Relaxed surfaces of Ac3Rh2 (R-3)

Miller indices refer to the conventional cell with roughly a = 9.6 Å, c = 17.7 Å. A slab's termination, or an adsorbate's site, needn't be the most stable one. Unless it was free, the lattice is the bulk crystal's, which may come from another functional.

A (10-11) slab (18 Ac and 12 Rh atoms), relaxed in r2SCAN:
30
Lattice="7.9835 0 0 -2.537 7.5697 0 0 0 29.1159" pbc="T T F"
Ac 4.1 5.512 8.097
Rh 2.922 2.898 8.285
Ac 0.31 4.339 8.573
Ac 5.448 1.759 9.31
Ac 1.654 0.509 9.644
Rh 1.936 6.484 9.967
Rh 5.915 4.95 10.298
Ac 2.94 3.692 11.043
Rh -0.081 2.533 11.065
Rh 3.856 0.886 12.128
Ac 4.13 6.957 12.056
Ac 0.179 5.591 12.366
Ac 5.632 2.994 13.317
Ac 1.42 1.898 13.786
Rh 3.091 4.729 13.953
Rh 0.191 4.398 15.163
Ac 1.862 7.229 15.33
Ac 5.634 6.133 15.799
Ac 3.104 3.536 16.75
Rh 1.963 0.671 16.988
Ac 7.136 2.17 17.06
Ac 0.342 5.435 18.073
Rh 3.363 6.594 18.051
Rh 5.351 4.177 18.818
Rh 1.346 2.643 19.149
Ac 4.165 1.049 19.472
Ac -2.166 7.368 19.806
Ac 2.973 4.788 20.543
Rh 0.36 6.229 20.83
Ac -0.817 3.615 21.019

A (10-11) slab with H added as an adsorbate (18 Ac, 1 H and 12 Rh atoms), relaxed in r2SCAN with the first 15 atoms held:
31
Lattice="7.9835 0 0 -2.537 7.5697 0 0 0 29.1159" pbc="T T F"
Ac 4.1 5.512 6.847
Rh 2.922 2.898 7.035
Ac 0.31 4.339 7.323
Ac 5.448 1.759 8.06
Ac 1.654 0.509 8.394
Rh 1.936 6.484 8.717
Rh 5.915 4.95 9.048
Rh -0.081 2.533 9.815
Ac 2.94 3.692 9.793
Ac 4.13 6.957 10.806
Rh 3.856 0.886 10.878
Ac 0.179 5.591 11.116
Ac 5.632 2.994 12.067
Ac 1.42 1.898 12.536
Rh 3.091 4.729 12.703
Rh 0.151 4.405 13.922
Ac 1.844 7.203 14.098
Ac 5.607 6.142 14.52
Ac 3.084 3.51 15.529
Rh 1.919 0.682 15.67
Ac 7.134 2.163 15.783
Ac 0.264 5.445 16.85
Rh 3.35 6.49 16.813
Rh 5.293 4.096 17.579
Rh 1.325 2.572 17.858
Ac 4.26 0.963 18.354
Ac -2.27 7.398 18.636
Ac 2.912 4.686 19.294
Rh 0.316 6.217 19.568
Ac -0.885 3.517 19.755
H 6.383 1.024 19.911

A (10-11) slab with S added as an adsorbate (18 Ac, 12 Rh and 1 S atoms), relaxed in r2SCAN with the first 15 atoms held:
31
Lattice="7.9835 0 0 -2.537 7.5697 0 0 0 29.1159" pbc="T T F"
Ac 4.1 5.512 6.847
Rh 2.922 2.898 7.035
Ac 0.31 4.339 7.323
Ac 5.448 1.759 8.06
Ac 1.654 0.509 8.394
Rh 1.936 6.484 8.717
Rh 5.915 4.95 9.048
Rh -0.081 2.533 9.815
Ac 2.94 3.692 9.793
Ac 4.13 6.957 10.806
Rh 3.856 0.886 10.878
Ac 0.179 5.591 11.116
Ac 5.632 2.994 12.067
Ac 1.42 1.898 12.536
Rh 3.091 4.729 12.703
Rh 0.118 4.389 13.917
Ac 1.836 7.195 14.09
Ac 5.619 6.116 14.522
Ac 3.094 3.518 15.53
Rh 1.917 0.698 15.64
Ac 7.111 2.14 15.795
Rh 3.35 6.472 16.7
Ac 0.297 5.399 16.856
Rh 5.265 4.072 17.589
Rh 1.317 2.62 17.856
Ac 4.15 1.056 18.358
Ac -2.204 7.358 18.56
Ac 2.983 4.997 19.379
Rh 0.333 6.205 19.545
Ac -0.839 3.401 19.803
S 6.223 0.54 20.439
